Relaxed structures: SrAg4Zn

In SrAg4Zn, a fraction x of the Zn atoms was replaced by Hg. Every composition used one cell of 12 atoms with 2 of these sites, and the atoms and the lattice relaxed.

SrAg4Zn (P-6m2), relaxed in optB88-vdW (SIESTA):
{"group": "P-6m2", "cell": {"a": 5.783, "c": 4.484}, "sites": [["Ag", "1e", "2/3", "1/3", 0], ["Ag", "3k", 0.005, 0.5025, 0.5], ["Sr", "1a", 0, 0, 0], ["Zn", "1c", "1/3", "2/3", 0]]}

Sr2Ag8ZnHg (P-6m2), relaxed in LDA (VASP):
{"group": "P-6m2", "cell": {"a": 5.616, "c": 8.87}, "sites": [["Ag", "1c", "1/3", "2/3", 0], ["Ag", "1d", "1/3", "2/3", 0.5], ["Ag", "6n", 0.5003, 0.0007, 0.2573], ["Hg", "1e", "2/3", "1/3", 0], ["Sr", "1a", 0, 0, 0], ["Sr", "1b", 0, 0, 0.5], ["Zn", "1f", "2/3", "1/3", 0.5]]}

Sr2Ag8ZnHg (P-6m2), relaxed in rMS-RPBEl (VASP):
{"group": "P-6m2", "cell": {"a": 5.797, "c": 9.054}, "sites": [["Ag", "1c", "1/3", "2/3", 0], ["Ag", "1d", "1/3", "2/3", 0.5], ["Ag", "6n", 0.5005, 0.0009, 0.2571], ["Hg", "1e", "2/3", "1/3", 0], ["Sr", "1a", 0, 0, 0], ["Sr", "1b", 0, 0, 0.5], ["Zn", "1f", "2/3", "1/3", 0.5]]}

Sr2Ag8ZnHg (P-6m2), relaxed in HSE06 (our DFT code):
{"group": "P-6m2", "cell": {"a": 5.825, "c": 9.143}, "sites": [["Ag", "1c", "1/3", "2/3", 0], ["Ag", "1d", "1/3", "2/3", 0.5], ["Ag", "6n", 0.5005, 0.0009, 0.2566], ["Hg", "1e", "2/3", "1/3", 0], ["Sr", "1a", 0, 0, 0], ["Sr", "1b", 0, 0, 0.5], ["Zn", "1f", "2/3", "1/3", 0.5]]}

Sr2Ag8ZnHg (P-6m2), relaxed in optB88-vdW (SIESTA):
{"group": "P-6m2", "cell": {"a": 5.799, "c": 9.178}, "sites": [["Ag", "1c", "1/3", "2/3", 0], ["Ag", "1d", "1/3", "2/3", 0.5], ["Ag", "6n", 0.5004, 0.0008, 0.2572], ["Hg", "1e", "2/3", "1/3", 0], ["Sr", "1a", 0, 0, 0], ["Sr", "1b", 0, 0, 0.5], ["Zn", "1f", "2/3", "1/3", 0.5]]}

SrAg4Hg (P-6m2), relaxed in r2SCAN (our DFT code):
{"group": "P-6m2", "cell": {"a": 5.792, "c": 4.615}, "sites": [["Ag", "1c", "1/3", "2/3", 0], ["Ag", "3k", 0.0048, 0.5024, 0.5], ["Hg", "1e", "2/3", "1/3", 0], ["Sr", "1a", 0, 0, 0]]}

SrAg4Hg (P-6m2), relaxed in PBEsol (our DFT code):
{"group": "P-6m2", "cell": {"a": 5.715, "c": 4.57}, "sites": [["Ag", "1c", "1/3", "2/3", 0], ["Ag", "3k", 0.0041, 0.5021, 0.5], ["Hg", "1e", "2/3", "1/3", 0], ["Sr", "1a", 0, 0, 0]]}

SrAg4Hg (P-6m2), relaxed in LDA (VASP):
{"group": "P-6m2", "cell": {"a": 5.644, "c": 4.519}, "sites": [["Ag", "1c", "1/3", "2/3", 0], ["Ag", "3k", 0.0045, 0.5023, 0.5], ["Hg", "1e", "2/3", "1/3", 0], ["Sr", "1a", 0, 0, 0]]}

SrAg4Hg (P-6m2), relaxed in HSE06 (our DFT code):
{"group": "P-6m2", "cell": {"a": 5.848, "c": 4.653}, "sites": [["Ag", "1c", "1/3", "2/3", 0], ["Ag", "3k", 0.0041, 0.5021, 0.5], ["Hg", "1e", "2/3", "1/3", 0], ["Sr", "1a", 0, 0, 0]]}
